Relaxed surfaces of W3Sc2C5 (R-3m)

Miller indices refer to the conventional cell with roughly a = 3.1 Å, c = 39.1 Å. A slab's termination, or an adsorbate's site, needn't be the most stable one. Unless it was free, the lattice is the bulk crystal's, which may come from another functional.

A (1 0 -1 10) slab (25 C, 10 Sc and 15 W atoms), relaxed in r2SCAN:
50
Lattice="3.1221 0 0 0 15.8057 0 0 0 23.9566" pbc="T T F"
C 0 6.365 7.31
C 0 3.403 7.42
Sc 1.561 1.669 7.476
Sc 1.561 11.021 7.531
C 0 12.807 7.506
C 0 15.747 7.535
C 0 9.351 7.576
W 1.561 4.878 7.659
W 1.561 7.806 7.744
W 1.561 14.26 7.748
C 1.561 1.539 9.735
C 1.561 4.845 9.663
W 0 6.361 9.674
C 1.561 7.934 9.715
C 1.561 14.294 9.704
W 0 0.103 9.833
Sc 0 3.148 9.778
C 1.561 10.967 9.832
Sc 0 12.589 9.816
W 0 9.507 9.941
C 0 0.003 11.926
Sc 1.561 4.733 11.943
C 0 6.404 11.892
W 1.561 7.87 11.898
W 1.561 1.542 11.978
C 0 3.08 12.03
C 0 9.445 11.978
Sc 1.561 14.156 12.014
W 1.561 11.02 12.058
C 0 12.486 12.065
W 0 9.383 14.016
W 0 2.981 14.124
Sc 0 6.3 14.141
C 1.561 7.922 14.125
C 1.561 1.545 14.222
C 1.561 10.955 14.242
Sc 0 15.741 14.178
C 1.561 4.596 14.253
W 0 12.528 14.282
C 1.561 14.044 14.293
W 1.561 4.629 16.209
W 1.561 11.083 16.213
W 1.561 14.011 16.298
C 0 3.142 16.421
Sc 1.561 7.868 16.426
C 0 9.538 16.381
Sc 1.561 1.415 16.481
C 0 6.082 16.451
C 0 15.486 16.536
C 0 12.524 16.646
